Relaxed structures: amorphous Ge50Ga6Te44

A learned potential made each cell by melting and quenching, and DFT then relaxed it at 0 K.

A cell of the glass, with its volume free (6 Ga, 50 Ge and 44 Te atoms), relaxed in r2SCAN+rVV10:
100
Lattice="14.3836 0 0 0 14.3836 0 0 0 14.3836" pbc="T T T"
Ge 4.908 9.405 0.132
Ge 3.874 4.653 0.305
Ge 10.256 8.31 0.336
Te 10.992 11.07 0.32
Te 6.206 14.321 0.423
Te 0.247 13.489 0.544
Ge 8.973 14.236 0.535
Te 7.866 6.048 0.634
Ge 9.791 4.227 0.737
Te 12.217 5.503 0.654
Ge 1.332 9.996 0.726
Ge 3.212 13.267 0.681
Ge 3.949 7.172 0.927
Te 1.428 7.507 1.695
Te 6.787 10.355 1.707
Ge 1.626 1.886 1.956
Ge 9.424 1.954 1.951
Te 4.372 2.795 2.146
Ge 0.071 11.489 2.226
Te 12.019 1.874 2.346
Ge 12.122 10.962 2.669
Te 0.548 4.158 3.004
Te 3.684 11.744 2.973
Te 8.855 13.172 3.028
Ge 7.646 7.791 3.389
Te 4.924 7.136 3.48
Te 11.84 8.58 3.752
Te 7.392 1.796 3.913
Ge 1.42 12.626 3.95
Ga 11.302 12.844 3.995
Ge 4.527 4.574 4.149
Ge 0.952 0.708 4.158
Ge 12.794 0.426 4.382
Te 10.342 4.709 4.392
Ge 2.216 4.382 4.949
Ge 2.132 8.981 5.048
Ge 8.093 5.85 5.101
Ge 6.56 3.907 5.363
Ga 10.248 9.404 5.636
Te 7.652 9.495 5.564
Te 4.913 13.604 5.575
Ge 8.058 12.779 5.975
Ge 1.68 2.212 6.085
Ge 1.54 6.487 6.101
Te 0.917 11.381 6.204
Ge 8.425 1.113 6.278
Ge 10.182 2.896 6.25
Te 10.726 11.881 6.388
Ge 12.291 1.687 6.504
Te 13.476 5.48 6.468
Te 4.177 9.155 6.741
Ge 4.978 6.527 6.935
Ge 2.854 13.014 7.237
Ge 6.707 2.567 7.419
Ge 14.127 3.046 7.4
Ge 8.711 6.266 7.506
Ge 5.107 0.765 7.701
Ge 2.705 1.041 7.994
Te 10.557 8.108 8.066
Te 2.741 5.829 8.385
Te 7.371 11.919 8.528
Te 11.247 0.38 8.572
Ga 13.009 6.979 8.606
Ge 12.849 12.434 8.615
Te 9.866 4.12 8.695
Te 6.668 6.883 9.017
Te 0.036 9.126 8.957
Ge 2.73 8.608 9.238
Te 3.214 11.548 9.37
Ge 7.251 3.732 9.589
Ge 5.948 13.83 9.628
Ge 14.303 2.84 9.906
Ge 2.406 2.234 10.143
Ge 8.715 10.225 10.284
Te 11.348 11.166 10.546
Ga 12.891 0.949 10.645
Te 0.228 13.346 10.633
Te 13.643 5.352 10.724
Te 7.524 1.183 10.873
Ge 9.847 13.44 11.062
Ge 3.18 4.483 11.205
Ge 4.626 12.614 11.403
Ge 2.019 9.9 11.741
Te 10.39 7.778 12.02
Te 3.13 0.479 12.122
Ge 8.087 6.066 12.286
Te 2.92 7.32 12.283
Te 6.224 8.586 12.401
Te 7.986 11.88 12.363
Te 9.725 3.658 12.475
Ga 11.613 5.484 12.513
Ga 5.59 1.39 12.74
Te 5.529 4.089 12.682
Te 11.481 0.483 12.806
Ge 13.003 12.402 12.87
Te 14.074 9.561 13.025
Te 1.639 3.924 13.467
Ge 0.559 6.638 13.497
Ge 3.203 11.033 13.777
Ge 8.2 9.682 13.957

A cell of the glass, with its volume free (6 Ga, 50 Ge and 44 Te atoms), relaxed in r2SCAN+rVV10:
100
Lattice="14.2903 0 0 0 14.2903 0 0 0 14.2903" pbc="T T T"
Te 10.428 3.831 0.186
Te 4.035 7.456 0.346
Te 12.406 7.333 0.407
Te 1.283 2.3 0.629
Te 0.961 12.566 0.669
Ge 8.34 2.276 0.919
Ge 5.538 10.738 1.159
Ge 7.271 8.962 1.321
Ge 1.741 6.317 1.412
Te 9.639 9.959 1.616
Ge 4.595 14.225 1.555
Ge 0.163 8.346 1.725
Ge 4.893 3.874 1.78
Te 7.225 5.07 1.878
Te 6.871 12.868 1.882
Ge 11.67 1.065 1.996
Ge 10.923 5.778 2.121
Ge 13.783 2.27 2.487
Ge 14.177 12.214 3.041
Te 11.683 12.908 3.033
Ge 9.552 1.707 3.121
Te 13.345 4.825 3.067
Ge 3.146 5.134 3.087
Te 3.714 10.372 3.086
Ge 6.856 7.275 3.156
Te 5.149 1.819 3.357
Ge 3.507 12.966 3.531
Ge 13.958 9.831 3.778
Ge 9.369 9.988 4.233
Ge 6.836 10.525 4.311
Ge 0.804 1.732 4.437
Te 4.555 6.935 4.452
Ge 1.292 13.6 4.48
Te 9.716 3.874 4.598
Ga 2.237 3.714 4.931
Te 8.77 7.472 4.93
Ge 11.798 10.037 5.083
Ge 8.859 0.428 5.158
Ge 7.349 12.73 5.299
Te 1.58 9.122 5.499
Ge 6.08 4.182 5.558
Ge 12.452 4.704 5.738
Te 4.847 13.579 5.849
Te 12.91 1.858 5.936
Ge 7.961 2.543 6.126
Te 0.811 5.493 6.399
Te 11.782 7.755 6.408
Te 3.983 2.828 6.701
Te 6.091 9.413 6.674
Ge 12.336 12.008 6.673
Ge 0.5 12.828 6.676
Ge 10.434 13.759 6.933
Ge 2.062 11.016 7.231
Ge 4.54 11.383 7.37
Te 8.53 11.999 7.648
Te 6.926 5.511 7.742
Ge 4.417 6.498 8.052
Ge 13.69 8.707 8.088
Ge 14.019 2.003 8.321
Te 10.908 4.682 8.425
Te 1.522 0.133 8.451
Ge 1.036 4.07 8.542
Ge 8.172 3.135 8.632
Ge 3.449 4.302 8.847
Te 11.904 10.642 8.942
Te 6.1 1.384 9.048
Te 10.219 0.585 9.333
Te 9.063 7.862 9.5
Ga 11.956 2.508 9.561
Te 1.795 10.454 9.812
Te 5.044 12.181 9.815
Ga 7.705 12.673 10.259
Te 4.805 7.905 10.357
Ge 4.595 2.94 10.549
Ge 0.005 5.051 10.53
Te 13.18 7.43 10.496
Ga 13.766 11.476 10.62
Ge 10.591 6.098 10.728
Ge 2.119 7.857 10.959
Ge 7.62 9.388 11.268
Te 8.494 3.439 11.416
Te 13.857 13.906 11.375
Ge 7.372 0.609 11.53
Te 3.141 1.283 11.914
Te 12.831 3.374 11.858
Te 9.347 11.336 11.85
Te 2.061 5.223 12.145
Ge 6.07 4.154 12.162
Ga 5.58 6.552 12.544
Te 12.804 10.313 12.849
Ga 2.798 9.202 12.988
Te 4.667 11.098 13.037
Ge 5.291 0.452 13.237
Te 7.908 7.62 13.377
Ge 12.801 13.005 13.599
Te 9.15 0.081 13.82
Ge 11.616 1.109 13.787
Ge 5.968 2.687 14.139
Ge 0.288 4.827 14.204
Ge 0.793 9.988 14.225

A cell of the glass, with its volume free (6 Ga, 50 Ge and 44 Te atoms), relaxed in r2SCAN+rVV10:
100
Lattice="14.2902 0 0 0 14.2902 0 0 0 14.2902" pbc="T T T"
Te 0.754 13.427 0.218
Te 14.19 9.366 0.296
Te 0.607 5.518 0.384
Ge 4.055 8.085 0.483
Ge 11.252 9.944 0.583
Te 9.646 2.868 0.726
Te 5.131 12.257 1.171
Ge 13.121 0.986 1.434
Ga 9.035 13.358 1.419
Te 5.192 2.822 1.49
Te 10.587 6.754 1.471
Te 8.593 10.551 1.459
Ge 1.297 11.167 1.55
Ge 3.598 10.193 1.703
Ge 11.461 13.426 1.723
Ge 5.931 7.062 1.892
Ge 13.909 7.129 2.38
Ge 3.518 1.035 2.506
Ge 11.967 11.193 2.752
Te 1.621 3.033 2.975
Te 7.56 0.357 3.197
Ge 5.363 4.867 3.211
Ge 6.569 12.055 3.544
Te 11.819 2.817 3.607
Ge 8.927 7.132 3.585
Ge 14.02 1.237 3.74
Ge 12.84 5.208 3.779
Te 7.988 4.561 3.852
Te 0.088 11.452 3.861
Te 1.936 6.715 4.008
Ge 3.652 9.9 4.17
Te 5.949 8.644 4.538
Te 4.124 12.43 4.867
Ge 10.95 11.43 5.06
Te 11.369 13.992 5.153
Te 11.038 6.458 5.299
Te 5.278 1.489 5.478
Ge 4.435 3.976 5.522
Ge 13.374 8.382 5.465
Ge 0.307 5.112 5.566
Ge 1.757 8.946 5.604
Ge 8.844 0.375 5.689
Ge 1.971 3.202 5.668
Te 8.573 10.939 6.113
Te 1.133 0.685 6.371
Ga 8.154 4.837 6.495
Ge 9.462 2.681 6.849
Ge 5.344 9.141 7.044
Te 12.404 10.373 7.03
Ge 4.645 11.514 7.277
Te 12.126 2.897 7.477
Ge 8.904 7.056 7.547
Te 14.05 6.775 7.65
Te 3.226 7.689 7.574
Te 5.785 4.883 7.751
Ge 9.925 9.346 7.793
Ge 4.927 0.905 8.019
Ge 8.575 13.34 7.981
Te 2.242 11.598 8.249
Ge 2.541 1.123 8.531
Ge 6.095 13.09 8.471
Te 2.2 3.695 8.803
Ga 12.169 5.208 8.804
Te 7.05 8.623 8.943
Te 8.659 1.776 9.214
Ga 6.169 2.627 9.154
Te 9.881 5.921 9.727
Ge 2.359 9.278 9.713
Ge 13.282 2.215 10.052
Ga 10.287 9.892 10.198
Te 13.806 13.269 10.156
Te 9.633 12.432 10.496
Ge 1.793 0.117 10.674
Te 12.822 9.383 10.728
Ge 5.468 12.311 10.732
Ge 4.512 9.975 10.938
Te 13.722 4.887 10.974
Ga 3.216 3.613 11.226
Te 3.528 6.191 11.501
Te 5.456 2.415 11.664
Ge 6.255 6.469 11.727
Te 11.416 1.388 11.909
Ge 3.604 13.372 12.038
Te 9.092 8.425 12.073
Ge 7.532 12.238 12.072
Ge 13.911 11.499 12.312
Ge 8.873 2.377 12.37
Te 1.414 2.105 12.545
Te 2.609 10.99 12.559
Ge 5.52 8.655 12.819
Ge 11.723 8.162 13.012
Ge 12.467 5.352 13.319
Ge 1.931 7.591 13.392
Ge 7.488 10.117 13.39
Te 11.44 12.266 13.535
Te 7.674 0.067 13.59
Ge 9.478 5.306 13.755
Ge 12.173 2.785 14.073
Ge 3.073 0.49 14.158
Te 6.769 5.412 14.173

A cell of the glass, with its volume free (6 Ga, 50 Ge and 44 Te atoms), relaxed in r2SCAN+rVV10:
100
Lattice="14.3342 0 0 0 14.3342 0 0 0 14.3342" pbc="T T T"
Ge 13.636 9.807 0.267
Te 3.824 13.014 0.876
Te 9.196 2.879 0.984
Te 9.933 6.436 1.09
Te 6.081 5.277 1.222
Ge 9.699 0.293 1.276
Te 4.742 8.953 1.576
Ga 6.788 1.987 2.038
Te 13.785 6.49 1.984
Te 11.456 10.259 2.002
Ge 0.36 2.816 2.308
Ge 3.648 6.557 2.441
Ge 13.511 13.337 2.434
Te 7.498 13.777 2.494
Ge 7.905 6.223 2.748
Ga 11.597 7.663 2.7
Te 1.421 10.134 2.71
Ga 11.499 0.266 2.998
Te 1.289 0.318 3.277
Te 11.963 2.867 3.435
Ge 7.677 10.407 3.424
Te 4.764 2.79 3.493
Ge 1.407 7.544 3.46
Ge 13.508 11.139 3.452
Te 1.616 4.051 4.362
Ge 7.339 8.034 4.355
Ge 4.725 0.164 4.637
Te 8.321 4.354 4.662
Te 5.508 11.334 4.789
Te 4.942 7.053 4.904
Te 9.891 13.581 4.94
Ge 11.03 7.461 5.05
Ge 9.254 10.891 5.343
Ge 5.671 4.412 5.703
Ge 0.574 7.232 5.823
Ge 13.211 10.906 5.819
Ga 0.628 0.466 5.887
Ge 8.842 6.687 5.87
Ge 12.47 3.562 5.951
Ge 12.751 6.041 6.019
Ge 11.165 9.617 6.194
Te 6.654 0.752 6.423
Ge 0.42 2.853 6.372
Te 2.964 10.082 6.662
Ge 13.409 13.127 6.846
Te 3.028 0.248 6.981
Ge 0.487 9.436 6.959
Ge 6.139 12.599 7.065
Ge 11.198 14.203 7.147
Ge 8.317 11.57 7.514
Te 2.326 6.306 7.587
Ge 11.037 2.393 7.658
Ge 4.187 2.729 7.752
Ga 3.847 12.157 8.006
Ge 1.873 3.765 8.171
Ge 8.559 6.134 8.31
Te 8.772 3.463 8.512
Te 5.918 6.061 8.461
Te 12.064 6.314 8.576
Ge 11.364 9.039 8.599
Te 7.307 9.676 9.042
Te 10.364 12.459 8.97
Ge 13.727 9.77 9.114
Te 14.081 12.358 9.271
Te 12.85 2.244 9.534
Ge 9.352 8.077 9.804
Te 7.081 13.756 10.257
Te 4.683 2.279 10.355
Ge 1.342 4.541 10.512
Te 3.227 11.957 10.533
Ge 13.889 6.282 10.571
Te 3.338 8.444 10.741
Ga 5.445 4.754 10.78
Ge 8.297 11.425 11.055
Te 1.2 0.529 11.273
Ge 9.308 0.912 11.307
Ge 14.182 8.657 11.254
Ge 11.155 3.113 11.434
Ge 3.301 5.895 11.443
Ge 5.055 13.221 11.9
Te 7.765 5.02 12.022
Ge 12.915 13.983 12.233
Te 12.129 5.554 12.347
Te 11.911 9.678 12.307
Ge 0.723 2.848 12.367
Ge 10.041 7.633 12.36
Te 6.34 10.545 12.79
Ge 8.101 2.55 12.87
Ge 1.774 8.838 12.905
Ge 3.302 0.497 13.049
Te 9.981 13.459 13.289
Te 12.686 2.089 13.522
Te 2.154 6.299 13.77
Ge 5.973 7.418 13.845
Te 5.802 1.84 13.91
Ge 3.685 10.507 13.921
Ge 6.374 13.207 14.217
Te 2.457 2.818 14.327
Te 8.238 8.928 14.317
Te 14.199 12.6 14.317

A cell of the glass, with its volume free (6 Ga, 50 Ge and 44 Te atoms), relaxed in r2SCAN+rVV10:
100
Lattice="14.2976 0 0 0 14.2976 0 0 0 14.2976" pbc="T T T"
Ge 12.716 13.165 0.029
Ge 0.84 8.506 0.29
Te 10.328 9.148 0.314
Te 6.939 1.561 0.399
Ge 12.745 1.431 0.531
Ge 4.179 2.069 0.595
Ge 9.45 4.748 0.678
Ge 3.244 8.626 0.818
Ge 13.45 10.308 0.822
Ge 5.172 4.41 0.981
Ge 3.32 13.831 0.952
Ge 14.236 6.355 1.063
Ge 1.732 4.686 1.398
Te 7.202 11.649 1.386
Te 0.864 12.487 1.527
Te 10.467 2.272 1.622
Ge 4.399 6.644 1.676
Te 0.684 2.183 1.792
Ge 7.38 3.798 1.935
Te 6.794 7.775 1.914
Ga 6.712 14.068 2.323
Te 11.158 12.817 2.356
Te 10.407 6.326 2.733
Ga 10.644 10.219 2.711
Ge 12.978 6.897 3.118
Te 3.292 9.776 3.119
Ge 6.101 10.045 3.437
Te 4.362 13.859 3.421
Ge 11.875 3.714 3.465
Te 13.148 9.543 3.505
Ge 13.593 12.809 3.739
Te 3.72 3.77 4.013
Ge 3.656 6.471 3.987
Te 8.301 0.592 4.227
Te 13.35 1.244 4.301
Ge 7.684 3.153 4.357
Ge 8.242 7.041 4.498
Te 8.926 9.737 4.621
Ge 10.008 3.727 5.167
Te 13.625 5.688 5.332
Ga 1.685 6.79 5.376
Te 5.418 7.515 5.705
Ge 1.916 12.563 5.663
Ge 5.585 3.294 5.798
Ge 6.255 13.402 5.785
Te 2.39 1.003 5.942
Te 11.37 13.834 5.905
Te 1.357 9.225 6.325
Te 4.387 11.387 6.312
Ge 4.923 1.047 6.786
Ge 10.455 1.892 6.813
Te 9.807 5.765 6.785
Ge 5.127 5.351 7.162
Te 11.637 10.327 7.331
Te 2.462 5.436 7.597
Te 8.293 12.78 7.735
Ga 12.667 12.624 7.936
Te 7.75 8.524 8.208
Te 8.285 2.393 8.26
Te 1.024 12.511 8.26
Te 12.492 2.153 8.433
Ge 1.83 7.958 8.538
Ge 1.447 0.98 8.55
Ge 4.686 11.237 8.903
Ge 7.155 10.929 9.194
Ge 10.593 4.243 9.35
Te 4.164 1.203 9.379
Ge 3.826 9.033 9.539
Te 5.945 5.197 9.602
Ge 12.019 9.177 9.632
Ge 7.597 0.222 9.734
Te 13.513 5.264 9.699
Ge 12.068 14.121 9.802
Ge 5.883 7.763 10.112
Ga 14.082 7.807 10.088
Ge 9.636 8.564 10.17
Ga 4.194 13.045 10.527
Ge 9.869 0.186 10.912
Te 9.616 6.238 11.275
Ge 8.19 10.224 11.4
Te 13.996 0.455 11.471
Te 12.368 11.027 11.505
Ge 2.876 9.789 11.694
Te 10.174 2.64 11.837
Te 2.921 6.38 11.871
Te 2.118 12.297 11.955
Ge 13.789 4.54 12.192
Ge 1.03 8.224 12.173
Te 6.239 13.129 12.172
Ge 6.658 8.552 12.423
Te 2.968 2.238 12.498
Ge 12.687 2.415 12.577
Ge 10.062 11.045 12.79
Te 6.3 4.648 12.884
Ge 1.762 4.435 13.181
Ge 4.631 9.675 13.394
Te 9.846 13.582 13.411
Ge 7.982 6.61 13.471
Te 12.322 6.157 13.577
Ge 4.956 11.995 14.203

A cell of the glass, with its volume free (6 Ga, 50 Ge and 44 Te atoms), relaxed in r2SCAN+rVV10:
100
Lattice="14.29 0 0 0 14.29 0 0 0 14.29" pbc="T T T"
Te 7.706 0.955 0.048
Ge 1.993 3.436 0.335
Te 8.253 4.945 0.367
Te 13.359 10.279 0.353
Te 12.499 6.048 0.498
Ge 1.359 8.992 0.593
Te 11.221 13.604 0.656
Te 4.449 2.575 0.751
Ge 4.478 10.727 0.919
Te 0.186 1.939 1.485
Te 4.451 6.581 1.504
Ge 0.417 6.973 1.666
Ge 10.607 3.065 1.949
Ge 2.172 5.271 1.906
Te 4.839 13.252 1.901
Ge 7.419 12.573 2.106
Ge 8.679 6.871 2.204
Te 6.653 9.901 2.389
Ge 10.781 5.538 2.476
Te 2.533 9.995 2.686
Te 0.157 12.946 3.056
Te 6.684 3.339 3.326
Ge 8.92 1.942 3.459
Ge 12.192 2.409 3.781
Te 10.77 10.507 3.781
Ge 14.097 7.816 3.927
Te 3.006 1.632 4.015
Ge 1.974 4.129 4.106
Ge 5.204 6.828 4.09
Ge 13.524 10.384 4.078
Ge 8.187 13.925 4.068
Ge 12.498 0.017 4.288
Ge 7.469 5.819 4.271
Ge 12.402 6.057 4.275
Ge 5.27 9.329 4.675
Ge 13.834 4.067 4.813
Ge 10.402 13.001 4.816
Ga 1.522 13.863 5.209
Ge 5.331 2.211 5.318
Ge 3.594 5.463 5.418
Te 10.25 2.501 5.637
Te 7.829 8.805 5.664
Te 3.149 11.907 5.78
Ge 6.523 0.102 5.932
Te 1.643 7.327 5.919
Te 10.969 6.821 6.365
Ge 10.679 9.733 6.482
Te 13.692 0.433 6.605
Te 13.48 10.172 6.745
Te 7.657 4.931 6.856
Ge 5.048 4.034 7.008
Ge 14.21 5.134 7.043
Te 10.311 12.688 7.375
Ge 4.773 13.294 7.37
Ga 7.418 7.458 7.859
Te 7.696 1.062 8.134
Te 1.855 3.672 8.206
Ge 12.915 12.524 8.185
Te 11.833 3.741 8.34
Te 6.451 11.284 8.276
Te 4.813 7.259 8.389
Ge 2.047 10.324 8.396
Ge 2.508 0.736 8.669
Ge 12.484 6.364 8.654
Ga 5.829 2.742 9.062
Ge 4.408 9.792 9.172
Ga 13.928 3.098 9.679
Te 2.835 12.448 9.942
Ge 1.554 6.136 9.974
Te 0.219 0.601 10.138
Ge 8.527 8.254 10.09
Ge 6.438 13.379 10.127
Te 12.215 10.148 10.439
Ge 11.338 0.195 10.488
Te 7.393 4.257 10.502
Te 4.102 1.607 10.68
Ga 5.539 6.012 10.659
Te 1.088 8.753 10.783
Te 10.357 6.583 10.909
Te 9.08 12.94 11.092
Ge 9.672 10.353 11.156
Te 14.006 4.884 11.635
Ge 4.89 9.684 11.617
Te 10.681 2.483 11.725
Te 3.331 5.7 12.001
Ge 1.847 3.208 12.122
Te 6.744 7.865 12.135
Ge 1.73 11.729 12.21
Ge 13.53 11.588 12.361
Ge 11.959 8.188 12.643
Te 5.977 11.79 12.602
Ge 12.513 13.811 12.645
Ge 2.682 9.508 12.785
Ge 0.148 1.146 13.031
Ge 4.801 0.134 13.609
Te 9.819 9.592 13.647
Ge 5.635 4.81 13.928
Te 2.01 13.649 13.948
Ge 8.689 12.679 14.096
Ga 10.267 1.745 14.179
